Relaxed point defects in Cs2Zn3S4 (Ibam)

Each is one defect in a periodic cell, named by the atoms that it adds and removes. Nearby atoms may have rearranged, and its site needn't be the most stable one. Unless it was free, the lattice is the bulk crystal's, which may come from another functional.

P in place of one S atom (Cs32PS63Zn48, charge -1), relaxed in r2SCAN:
144
Lattice="-11.6653 11.341 0 11.6653 11.341 0 0 11.341 -14.0115" pbc="T T T"
Cs 1.383 12.714 -13.991
Cs -1.528 15.639 -13.966
Cs 4.27 15.635 -13.986
Cs -4.267 18.38 -13.993
Cs 1.543 18.385 -14
Cs -7.205 21.32 -13.995
Cs -1.37 21.312 -13.996
Cs 4.46 21.307 -13.994
Cs -4.473 24.056 -14
Cs 1.37 24.05 -14.007
Cs 7.209 24.058 -13.997
Cs -1.552 26.985 -14.007
Cs 4.29 26.983 -14.004
Cs -4.294 29.713 -14
Cs 1.551 29.727 -14.005
Cs -1.36 32.665 -13.993
P 1.318 15.526 -11.922
S -1.666 12.834 -11.787
S -4.54 15.485 -11.786
S -7.116 18.517 -11.797
S 4.545 18.527 -11.771
S -1.303 18.563 -11.786
S -10.029 21.164 -11.791
S -4.219 21.187 -11.798
S 1.631 21.176 -11.79
S 7.457 21.153 -11.798
S -7.418 24.149 -11.79
S -1.63 24.196 -11.802
S 4.203 24.2 -11.794
S -4.538 26.847 -11.795
S 1.292 26.837 -11.805
S -1.279 29.86 -11.801
Zn 0.088 13.984 -10.632
Zn 2.893 14.547 -10.571
Zn 0.098 16.968 -10.581
Zn 0 8.788 -10.501
Zn 2.906 11.377 -10.479
Zn -2.88 14.446 -10.48
Zn -5.81 17.012 -10.503
Zn 5.828 16.999 -10.48
Zn -8.744 19.574 -10.502
Zn -2.924 19.587 -10.5
Zn 2.906 19.568 -10.477
Zn 8.752 19.562 -10.502
Zn -5.84 20.132 -10.499
Zn -0.013 20.121 -10.495
Zn 5.828 20.12 -10.493
Zn -2.928 22.687 -10.497
Zn 2.914 22.682 -10.5
Zn 8.736 22.68 -10.505
Zn -5.841 25.23 -10.498
Zn -0.002 25.239 -10.505
Zn 5.841 25.242 -10.491
Zn -2.914 25.8 -10.501
Zn 2.924 25.799 -10.501
Zn 0.013 28.351 -10.504
S -1.639 9.812 -9.203
S -4.22 12.838 -9.192
S 1.627 12.838 -9.181
S -7.119 15.51 -9.204
S -1.306 15.521 -9.188
S 4.586 15.472 -9.18
S -10.377 18.52 -9.206
S -4.555 18.541 -9.199
S 7.126 18.522 -9.198
S 1.27 18.572 -9.174
S -7.467 21.161 -9.198
S -1.64 21.192 -9.195
S 4.209 21.185 -9.196
S -4.187 24.207 -9.196
S 1.632 24.202 -9.204
S -1.276 26.841 -9.206
Cs -1.347 12.727 -7.068
Cs 1.539 15.633 -7.076
Cs 1.364 9.98 -7.01
Cs -7.192 12.708 -7.001
Cs 4.451 12.708 -7.021
Cs -10.114 15.645 -6.997
Cs -4.267 15.646 -7.013
Cs 7.389 15.643 -6.992
Cs -7.379 18.379 -7
Cs -1.546 18.375 -7.034
Cs 4.275 18.374 -7.011
Cs 10.116 18.379 -7.004
Cs -4.469 21.316 -7.001
Cs 1.367 21.325 -6.995
Cs 7.205 21.317 -7
Cs -1.365 24.051 -6.999
S 1.283 7.187 -4.8
S -1.627 9.831 -4.798
S 4.206 9.83 -4.793
S 7.462 12.85 -4.792
S -4.196 12.85 -4.796
S 1.633 12.856 -4.794
S -7.115 15.498 -4.803
S -1.284 15.498 -4.792
S 4.542 15.498 -4.793
S 10.37 15.496 -4.805
S -4.548 18.523 -4.792
S 1.285 18.518 -4.793
S 7.114 18.523 -4.795
S -1.63 21.164 -4.794
S 4.205 21.163 -4.796
S 1.63 24.187 -4.804
Zn -0.012 5.671 -3.51
Zn -2.921 8.23 -3.505
Zn 2.912 8.23 -3.502
Zn -5.829 8.783 -3.496
Zn 0.003 8.786 -3.501
Zn 5.837 8.785 -3.497
Zn -8.742 11.339 -3.505
Zn -2.903 11.343 -3.501
Zn 2.926 11.346 -3.502
Zn -5.823 13.9 -3.505
Zn 0.003 13.898 -3.504
Zn 5.834 13.898 -3.501
Zn -8.749 14.454 -3.51
Zn -2.917 14.454 -3.503
Zn 2.908 14.457 -3.502
Zn 8.746 14.456 -3.497
Zn -5.843 17.011 -3.501
Zn -0.007 17.01 -3.5
Zn 5.822 17.011 -3.5
Zn -2.919 19.567 -3.5
Zn 2.912 19.566 -3.501
Zn 0.004 20.122 -3.501
Zn -2.907 22.68 -3.499
Zn 0.006 25.241 -3.505
S 1.286 4.162 -2.237
S -1.289 7.186 -2.214
S 4.544 7.186 -2.207
S -4.2 9.833 -2.206
S 1.633 9.836 -2.211
S 7.466 9.829 -2.2
S -7.457 12.852 -2.22
S -1.626 12.855 -2.201
S 4.203 12.858 -2.201
S 10.037 12.856 -2.212
S -4.542 15.504 -2.21
S 1.285 15.501 -2.197
S 7.115 15.501 -2.206
S -1.288 18.525 -2.202
S 4.546 18.525 -2.202
S 1.633 21.169 -2.21
